Relaxed structures: amorphous Zn41Mg30In29 oxide

A learned potential made each cell by melting and quenching, and DFT then relaxed it at 0 K.

A cell of the glass, with its volume free (In14Mg14O54Zn19), relaxed in r2SCAN+rVV10:
101
Lattice="10.7667 0 0 0 10.7667 0 0 0 10.7667" pbc="T T T"
Zn 0.637 2.082 0.049
Zn 0.743 5.565 0.025
Zn 9.157 8.24 0.175
Mg 7.163 0.181 0.257
O 7.415 4.806 0.513
In 0.956 9.676 0.464
O 6.688 2.125 0.65
O 5.185 10.388 0.707
O 5.058 7.016 0.758
O 9.82 2.824 0.978
O 1.504 0.744 1.069
O 2.408 8.345 1.121
Mg 6.14 8.667 1.312
Zn 8.563 5.964 1.597
O 4.204 2.852 1.666
O 10.443 8.503 1.736
O 8.447 10.558 1.71
O 1.372 5.397 1.88
Mg 4.378 0.84 2.052
Zn 8.942 1.531 2.098
O 7.564 7.515 2.23
Mg 1.089 7.288 2.349
Mg 6.256 2.92 2.444
Zn 10.649 4.031 2.364
In 2.902 4.118 2.664
Mg 5.596 6.486 2.695
Zn 3.401 8.928 2.731
Zn 1.264 1.059 2.958
O 5.171 8.427 3.088
In 8.89 9.026 3.1
O 9.529 5.328 3.237
O 3 0.091 3.337
O 1.178 2.952 3.369
O 6.335 4.716 3.356
O 5.613 1.284 3.512
O 8.1 2.513 3.467
O 3.877 5.797 3.551
O 1.932 8.141 3.886
O 0.1 0 4.134
Mg 8.079 4.325 4.071
Zn 7.295 1.067 4.498
O 3.598 3.229 4.593
O 7.518 9.913 4.554
Zn 5.009 4.55 4.734
Zn 2.736 6.651 4.838
O 9.562 7.973 4.839
Zn 5.695 9.062 4.799
In 4.149 1.158 5.015
In 1.906 9.826 5.09
O 1.288 5.365 5.334
In 10.117 6.075 5.306
In 1.734 3.276 5.543
O 4.057 9.825 5.672
O 8.487 4.816 5.915
Mg 8.148 8.686 5.904
In 10.256 0.696 5.972
O 2.296 1.162 6.141
O 8.324 1.398 6.286
O 6.383 7.929 6.336
O 5.455 1.938 6.412
O 10.754 2.674 6.485
O 5.272 4.983 6.585
O 3.067 7.349 6.639
Mg 4.887 6.806 6.941
O 0.718 9.927 6.87
Zn 8.926 3.209 6.998
Mg 7.088 5.017 7.242
Zn 1.785 6.087 7.46
O 10.591 6.604 7.456
Zn 4.032 9.192 7.484
O 2.409 4.011 7.586
O 8.736 9.412 7.607
In 4.542 3.303 7.7
In 6.835 1.173 7.777
Zn 10.552 8.485 7.779
Mg 1.926 0.352 8.013
O 6.965 3.3 8.273
O 5.714 10.257 8.314
Mg 0.618 3.163 8.38
In 6.949 8.536 8.479
O 7.536 6.388 8.573
O 9.581 3.933 8.746
O 4.988 7.532 8.765
Mg 9.416 5.868 8.879
Zn 9.66 0.025 8.975
O 0.477 1.24 8.981
O 2.943 9.69 9.087
O 4.077 1.841 9.185
O 8.138 1.019 9.469
O 2.096 6.367 9.5
Zn 2.888 4.537 9.614
O 4.758 4.485 9.595
Mg 4.439 0.034 9.73
O 10.491 9.166 9.688
In 6.15 5.957 10.13
In 8.186 3.136 10.191
O 1.29 3.77 10.196
In 3.479 7.756 10.203
O 7.406 8.897 10.487
Zn 4.992 2.797 10.645
O 9.772 6.354 10.736

A cell of the glass, with its volume free (In14Mg14O55Zn20), relaxed in r2SCAN+rVV10:
103
Lattice="10.8554 0 0 0 10.8554 0 0 0 10.8554" pbc="T T T"
In 8.522 0.065 0.242
O 5.073 2.066 0.226
O 0.639 4.196 0.298
O 3.749 4.607 0.262
O 6.067 7.04 0.269
Zn 7.852 6.302 0.362
O 2.195 1.57 0.602
Zn 9.714 3.141 0.812
Mg 5.326 8.892 1.006
Zn 3.728 2.827 1.348
O 6.738 10.246 1.408
O 7.684 2.313 1.467
O 0.75 9.247 1.531
Mg 4.635 6.03 1.571
In 0.546 0.717 1.675
Mg 6.028 1.193 1.675
Zn 1.786 4.779 1.707
O 3.694 10.041 1.668
O 2.634 6.584 1.999
O 8.08 5.728 2.239
Zn 2.517 8.574 2.178
O 9.421 10.798 2.163
O 10.509 2.455 2.49
Zn 7.116 3.963 2.46
O 5.407 4.647 2.719
O 5.198 7.698 2.695
O 2.776 3.438 2.836
Zn 6.954 7.091 2.942
In 10.113 9.015 3.009
Zn 3.481 0.512 3.143
Mg 8.792 1.722 3.112
O 5.039 1.606 3.277
O 0.642 4.809 3.442
Zn 7.004 9.966 3.437
O 1.649 0.775 3.508
In 9.55 5.333 3.649
O 8.188 8.417 3.607
Mg 1.126 2.902 3.763
O 8.443 3.522 3.88
O 10.665 7.212 4.044
In 1.831 6.426 4.057
O 2.542 8.428 4.221
In 4.361 3.71 4.259
O 7.66 0.744 4.368
Mg 4.49 8.249 4.412
O 5.435 9.901 4.791
O 10.529 9.818 4.94
Mg 5.723 0.964 5.122
O 3.153 5.259 5.094
Zn 0.724 0.616 5.249
O 8.427 5.951 5.405
Zn 7.719 3.852 5.551
In 9.386 7.841 5.63
O 4.157 2.178 5.73
O 0.917 2.531 5.7
Zn 8.83 10.806 5.667
O 5.893 4.405 5.882
Zn 1.624 9.009 5.873
O 5.151 7.359 6.056
Zn 6.682 6.239 6.268
Zn 6.141 9.096 6.446
O 8.05 9.187 6.382
O 1.709 10.705 6.808
In 3.736 5.891 6.94
O 6.295 1.192 7.041
O 2.109 7.427 6.965
In 2.612 1.97 7.115
O 8.59 3.3 7.148
O 9.646 0.872 7.157
Mg 5.349 3.021 7.19
Mg 10.567 3.056 7.2
O 10.219 8.048 7.532
Zn 0.533 6.558 7.743
Mg 7.994 1.596 7.865
O 3.568 3.906 7.916
O 10.453 4.936 8.208
O 7.351 6.674 8.166
Mg 8.42 8.562 8.287
In 0.173 0.028 8.425
O 0.962 2.069 8.43
O 6.48 9.162 8.407
In 8.19 4.827 8.482
In 5.634 0.125 8.8
O 3.828 1.168 8.786
O 4.03 6.732 8.817
Mg 2.761 8.28 8.805
O 6.313 3.672 8.866
Mg 5.756 7.512 9.235
Zn 4.443 3.425 9.644
O 1.558 9.745 9.569
O 9.473 9.718 9.626
O 7.377 1.037 9.657
O 1.315 6.87 9.703
Zn 2.822 5.769 10.023
O 4.374 9.286 9.954
Mg 10.553 5.492 10.126
Zn 1.069 2.598 10.206
In 3.162 0.022 10.525
Zn 6.999 2.847 10.495
O 8.593 4.39 10.526
In 0.103 8.47 10.504
O 10.27 1.373 10.721
O 9.565 7.02 10.812

A cell of the glass, with its volume free (In14Mg15O56Zn20), relaxed in r2SCAN+rVV10:
105
Lattice="10.9898 0 0 0 10.9898 0 0 0 10.9898" pbc="T T T"
O 2.144 6.023 0.075
Zn 9.59 0.744 0.159
In 4.175 6.202 0.646
O 0.13 10.635 0.616
O 5.284 1.561 0.718
O 9.5 6.591 0.842
O 5.666 9.839 0.796
Mg 5.568 3.486 0.856
In 9.871 8.869 0.935
Zn 7.882 5.641 1.053
O 0.523 3.801 1.163
In 0.449 5.942 1.285
O 8.263 1.18 1.537
O 6.257 6.632 1.524
Zn 1.402 0.681 1.634
Zn 2.442 8.752 1.578
Zn 6.438 8.465 1.851
O 7.137 4.101 1.991
O 0.595 8.142 2.02
Mg 4.726 0.073 2.105
O 4.396 4.578 2.126
O 3.522 7.349 2.306
O 8.339 8.939 2.422
O 2.828 10.5 2.364
Mg 8.335 2.834 2.718
Zn 6.089 5.36 3.13
In 7.735 10.874 3.101
In 0.887 3.62 3.194
Zn 4.129 3.143 3.314
O 0.895 1.473 3.424
O 0.513 5.738 3.37
O 5.825 9.833 3.405
O 4.416 1.295 3.652
Mg 3.351 5.966 3.707
O 9.871 3.424 3.905
In 0.875 7.854 4.053
O 7.772 1.67 4.235
In 2.533 0.381 4.29
O 2.61 4.05 4.257
Mg 8.761 8.6 4.305
O 5.193 6.352 4.524
O 9.377 10.485 4.548
In 10.032 1.509 4.727
Zn 9.989 5.464 4.732
In 5.199 8.406 4.839
Zn 5.954 1.793 4.919
O 5.227 3.562 4.996
O 1.297 9.826 5.018
O 2.562 7.252 5.098
O 10.091 7.536 5.09
O 8.087 5.592 5.356
O 7.216 8.711 5.54
Mg 3.439 3.249 5.869
O 2.918 1.379 6.104
Mg 5.43 5.141 6.156
O 0.301 5.328 6.301
Zn 10.409 10.148 6.273
Zn 2.159 5.9 6.479
O 4.24 9.28 6.543
Zn 7.336 10.382 6.501
O 6.098 0.845 6.627
O 10.806 1.165 6.616
Zn 8.195 4.234 6.61
Mg 7.646 7.121 6.58
In 2.071 9.045 6.802
O 3.611 4.774 7.046
Zn 10.463 6.946 7.16
O 5.898 6.719 7.291
In 4.215 0.255 7.486
O 0.103 8.789 7.474
Zn 1.5 1.512 7.553
O 6.498 4.123 7.563
O 8.854 10.562 7.577
O 9.349 3.326 7.711
Mg 0.101 4.223 7.893
O 2.568 7.34 7.919
Mg 6.196 2.296 8.049
Zn 4.452 7.698 7.983
O 8.725 7.341 8.14
Mg 9.37 1.381 8.152
O 2.169 10.743 8.23
O 4.319 2.164 8.529
O 1.58 3.16 8.616
Zn 3.446 3.908 8.804
Mg 9.386 9.144 8.804
O 0.057 5.778 9.022
In 6.193 5.598 9.087
O 7.529 1.757 9.327
O 5.041 10.711 9.361
In 1.418 7.337 9.634
Zn 8.654 3.358 9.666
Mg 9.431 6.49 9.788
O 10.182 2.084 9.921
O 4.992 7.278 9.886
O 7.964 5.091 10.096
O 10.596 8.251 10.084
Zn 1.527 10.559 10.119
Mg 4.002 1.294 10.256
O 4.785 4.498 10.268
Zn 4.531 9.127 10.362
Mg 0.934 2.819 10.495
O 8.559 10.056 10.499
O 2.581 8.965 10.602
In 6.803 0.277 10.657
O 2.183 1.338 10.931

A cell of the glass, with its volume free (In14Mg14O54Zn19), relaxed in r2SCAN+rVV10:
101
Lattice="10.6503 0 0 0 10.6503 0 0 0 10.6503" pbc="T T T"
O 6.802 4.155 0.244
In 2.692 10.298 0.152
Mg 2.896 7.316 0.256
O 3.929 3.765 0.496
Mg 8.004 0.046 0.623
O 1.731 5.593 0.709
O 9.458 4.56 0.824
Zn 10.643 9.196 0.78
O 4.222 0.778 0.873
O 9.768 7.502 1.047
O 1.223 2.026 1.271
Mg 6.286 5.809 1.26
O 1.977 8.736 1.366
In 8.038 3.069 1.64
O 4.463 6.676 1.58
Mg 3.232 2.373 1.707
O 6.572 9.38 1.702
In 0.616 4.088 1.941
Zn 3.424 5.12 1.959
O 9.504 10.306 2
Zn 9.232 6.04 2.162
Mg 5.41 0.347 2.412
O 7.102 1.406 2.489
O 7.481 6.848 2.647
Zn 5.349 8.09 2.681
O 6.73 4.399 2.905
In 8.477 8.698 2.898
O 9.763 2.815 2.952
In 0.085 0.995 3.068
O 2.409 3.901 3.055
Zn 2.59 8.961 3.142
O 4.287 1.91 3.25
O 10.437 5.377 3.483
O 4.401 9.642 3.605
O 1.754 0.065 3.949
In 5.898 2.914 4.104
Zn 7.737 0.854 4.313
O 9.954 8.297 4.444
In 6.828 5.842 4.484
O 5.256 7.177 4.477
O 7.321 9.459 4.519
Mg 9.473 4.037 4.59
O 2.031 7.81 4.587
Mg 0.411 6.673 4.777
O 9.688 0.383 4.923
In 3.643 0.723 4.855
Zn 1.991 3.626 4.978
O 5.868 1.09 5.115
O 8.013 2.808 5.21
Zn 3.492 6.701 5.191
Mg 0.883 9.399 5.203
O 5.646 4.344 5.637
In 5.61 8.93 5.612
O 8.45 5.601 5.733
Mg 8.848 9.376 5.675
O 0.217 3.246 5.756
O 2.82 5.091 5.929
O 3.02 2.274 6.195
In 9.447 1.783 6.514
O 4.395 10.27 6.61
Zn 7.377 4.096 6.723
O 0.429 6.052 6.708
Mg 4.111 3.942 6.844
Zn 5.841 1.045 7.009
O 1.492 9.815 7.001
Zn 9.339 6.841 7.143
O 3.922 7.415 7.094
O 7.801 0.585 7.296
Zn 1.945 1.178 7.434
O 6.597 8.279 7.362
O 9.376 8.751 7.352
Zn 0.193 4.252 7.46
Zn 2.238 6.252 7.595
O 0.057 1.125 8.027
O 8.83 3.342 7.991
In 3.176 9.15 8.006
O 6.627 5.012 8.304
In 5.534 6.749 8.331
Mg 7.76 9.562 8.331
Mg 0.006 9.738 8.438
O 5.682 2.358 8.469
O 3.882 4.993 8.587
O 3.137 0.561 8.904
Zn 7.614 1.72 8.947
O 9.394 6.324 9.091
O 0.916 3.65 9.161
O 1.762 7.4 9.173
Mg 5.306 3.955 9.622
In 8.342 4.633 9.571
Zn 4.895 1.002 9.663
O 6.546 10.583 9.745
Zn 2.531 4.338 9.903
O 4.025 8.702 9.943
O 8.943 9.467 9.928
In 0.143 1.851 10.021
Zn 0.356 6.467 10.184
Zn 8.425 7.646 10.222
O 0.752 10.435 10.173
O 6.541 7.128 10.273
O 8.72 1.834 10.574
Mg 5.825 8.949 10.588

A cell of the glass, with its volume free (In14Mg15O56Zn20), relaxed in r2SCAN+rVV10:
105
Lattice="10.8397 0 0 0 10.8397 0 0 0 10.8397" pbc="T T T"
In 3.404 7.331 0.105
In 1.081 9.651 0.106
In 6.411 5.884 0.279
O 8.134 4.812 0.659
O 10.72 5.764 0.727
In 8.668 10.761 0.833
O 5.194 4.205 0.907
O 4.759 0.958 1.203
Zn 2.823 1.368 1.259
O 7.775 1.884 1.283
O 2.256 8.355 1.446
O 4.969 6.872 1.527
O 10.283 8.736 1.457
O 2.319 5.49 1.71
Zn 8.476 7.959 1.721
Zn 0.782 7.113 1.866
O 1.503 0.042 1.983
In 5.891 2.491 2.008
Mg 9.431 4.865 2.164
O 7.233 9.48 2.2
O 10.49 3.159 2.342
Mg 4.159 5.165 2.479
O 9.511 0.352 2.66
Zn 1.313 4.225 2.812
In 5.522 8.444 2.77
Mg 8.776 2.2 3.013
O 2.356 2.538 3.003
O 8.854 6.589 2.968
Zn 2.329 9.439 3.065
In 0.558 1.417 3.279
Mg 10.315 9.534 3.328
O 5.206 3.655 3.576
O 6.658 1.368 3.75
O 4.09 9.568 3.81
Zn 7.683 10.573 3.828
O 8.266 3.973 3.851
O 0.83 8.215 3.961
O 0.267 5.254 4.18
O 6.173 7.145 4.193
O 3.385 5.343 4.303
Mg 7.594 5.798 4.329
Mg 4.96 0.458 4.389
Zn 10.155 6.958 4.427
Zn 3.402 3.296 4.511
O 9.8 1.791 4.798
O 8.909 9.496 4.819
O 0.856 10.806 4.968
In 6.688 3.132 5.069
In 10.129 3.751 5.288
Mg 1.843 5.61 5.443
O 3.736 1.56 5.468
Mg 4.787 6.022 5.52
O 6.133 10.077 5.465
O 1.484 3.49 5.804
O 8.717 6.696 5.786
In 7.275 8.256 5.808
O 6.42 5.013 5.908
Zn 4.439 9.076 5.902
Mg 9.808 0.102 5.987
Zn 1.842 1.349 6.058
In 1.185 8.934 6.056
O 0.841 6.899 6.6
O 5.339 7.562 6.648
O 6.448 1.939 6.704
O 8.821 3.842 6.899
O 2.925 9.569 6.875
O 3.278 5.716 7.038
Mg 4.64 1.571 7.201
Zn 6.826 10.766 7.231
Zn 9.855 7.38 7.309
O 10.366 9.284 7.266
Zn 7.533 5.411 7.449
Zn 2.333 3.943 7.511
O 8.748 0.669 7.586
O 1.079 1.413 7.818
O 7.595 8.886 7.804
Mg 7.876 2.397 7.962
Zn 4.725 6.588 8.22
O 3.648 2.78 8.272
Mg 1.881 6.542 8.29
O 5.045 10.829 8.307
Zn 10.032 4.34 8.385
O 9.077 6.11 8.545
Mg 9.064 9.872 8.644
O 0.989 4.773 8.737
Zn 10.344 1.329 8.838
Mg 3.441 9.528 8.775
O 6.087 5.384 9.039
Zn 2.315 1.58 9.262
O 9.315 2.835 9.386
O 1.937 8.131 9.509
Zn 6.674 8.545 9.474
O 6.396 2.504 9.592
O 4.782 8.168 9.563
In 4.644 3.839 9.736
O 3.305 5.584 9.809
O 7.383 10.34 10.111
O 10.2 10.644 10.137
In 5.616 0.616 10.19
O 2.748 10.781 10.176
Zn 9.233 6.214 10.438
Mg 7.975 3.101 10.679
O 2.526 2.807 10.78
In 1.541 4.623 10.777
O 7.721 7.502 10.81

A cell of the glass, with its volume free (In14Mg14O55Zn20), relaxed in r2SCAN+rVV10:
103
Lattice="10.8376 0 0 0 10.8376 0 0 0 10.8376" pbc="T T T"
O 3.665 2.667 0.083
O 7.448 9.622 0.293
O 9.102 6.921 0.385
O 6.918 2.292 0.454
O 0.456 3.281 0.5
In 9.545 9.501 0.532
Zn 10.397 5.204 0.603
Mg 2.316 6.054 0.6
Zn 5.29 5.825 0.845
O 4.301 9.346 1.168
Zn 5.105 2.406 1.284
Zn 2.102 2.59 1.265
O 6.474 7.286 1.445
O 8.786 4.284 1.482
Mg 2.565 10.45 1.738
Mg 6.199 9.229 1.808
O 0.81 5.96 1.878
Mg 8.042 6.181 1.919
O 5.852 4.281 2.004
O 3.676 6.034 1.981
Mg 10.4 2.858 2.263
O 1.066 1.175 2.441
Zn 3.68 7.908 2.382
In 7.44 2.857 2.542
O 9.838 9.3 2.557
O 1.892 8.841 2.724
O 5.799 1.607 2.848
O 2.755 3.379 2.915
O 9.087 1.604 2.963
In 0.263 7.542 3.145
Zn 4.34 4.479 3.158
Mg 10.424 0.172 3.275
Zn 1.485 4.8 3.36
O 8.971 6.726 3.489
O 3.476 0.19 3.597
O 6.674 9.656 3.684
Zn 2.311 1.715 3.939
O 10.715 3.851 3.955
O 4.131 7.963 4.3
Zn 9.174 5.031 4.392
In 8.653 8.907 4.364
Zn 2.664 9.422 4.446
In 5.385 0.418 4.457
O 7.737 3.662 4.491
O 1.68 6.271 4.582
Zn 8.984 1.737 4.916
Zn 5.77 8.434 5.043
O 4.332 4.578 5.129
O 10.512 8.105 5.11
O 9.682 10.696 5.116
Mg 3.489 6.377 5.236
O 1.785 2.242 5.693
Zn 0.319 3.558 5.912
In 6.179 3.835 5.851
O 7.433 8.091 5.902
O 5.575 1.881 5.954
Zn 0.463 6.465 6.055
O 2.146 9.908 6.18
O 9.741 5.325 6.302
O 5.3 9.918 6.421
O 9.56 2.547 6.508
Mg 0.266 9.315 6.472
In 3.261 3.317 6.74
Zn 8.415 6.687 6.755
O 3.955 6.971 7.026
O 7.107 5.222 7.098
Zn 3.667 9.081 7.139
Mg 1.644 0.896 7.183
O 1.707 4.674 7.35
Mg 5.432 0.753 7.571
Mg 8.756 4.043 7.563
Mg 7.059 9.088 7.595
O 0.671 7.572 7.656
O 3.447 1.448 7.825
O 4.813 4.057 7.93
O 7.607 0.048 8.021
O 0.236 10.521 7.965
In 9.507 1.082 8.068
In 5.498 6.086 8.244
In 2.414 6.662 8.445
O 8.485 7.771 8.44
O 0.585 2.209 8.572
O 8.008 2.584 8.758
O 5.828 8.108 8.914
Mg 0.619 4.084 9.024
O 2.978 8.779 8.963
O 9.587 4.85 9.24
In 10.25 7.036 9.311
Mg 1.329 9.717 9.409
O 5.24 0.217 9.543
Zn 3.475 1.051 9.71
Zn 4.18 3.989 9.706
O 1.115 5.798 9.937
In 7.292 0.671 10.041
O 3.811 5.881 9.972
Zn 4.548 9.218 10.047
O 6.527 5.46 10.078
In 7.931 3.912 10.332
In 7.313 7.561 10.288
O 9.508 0.567 10.42
Zn 0.393 1.485 10.38
O 0.268 8.585 10.478
O 1.994 0.298 10.719
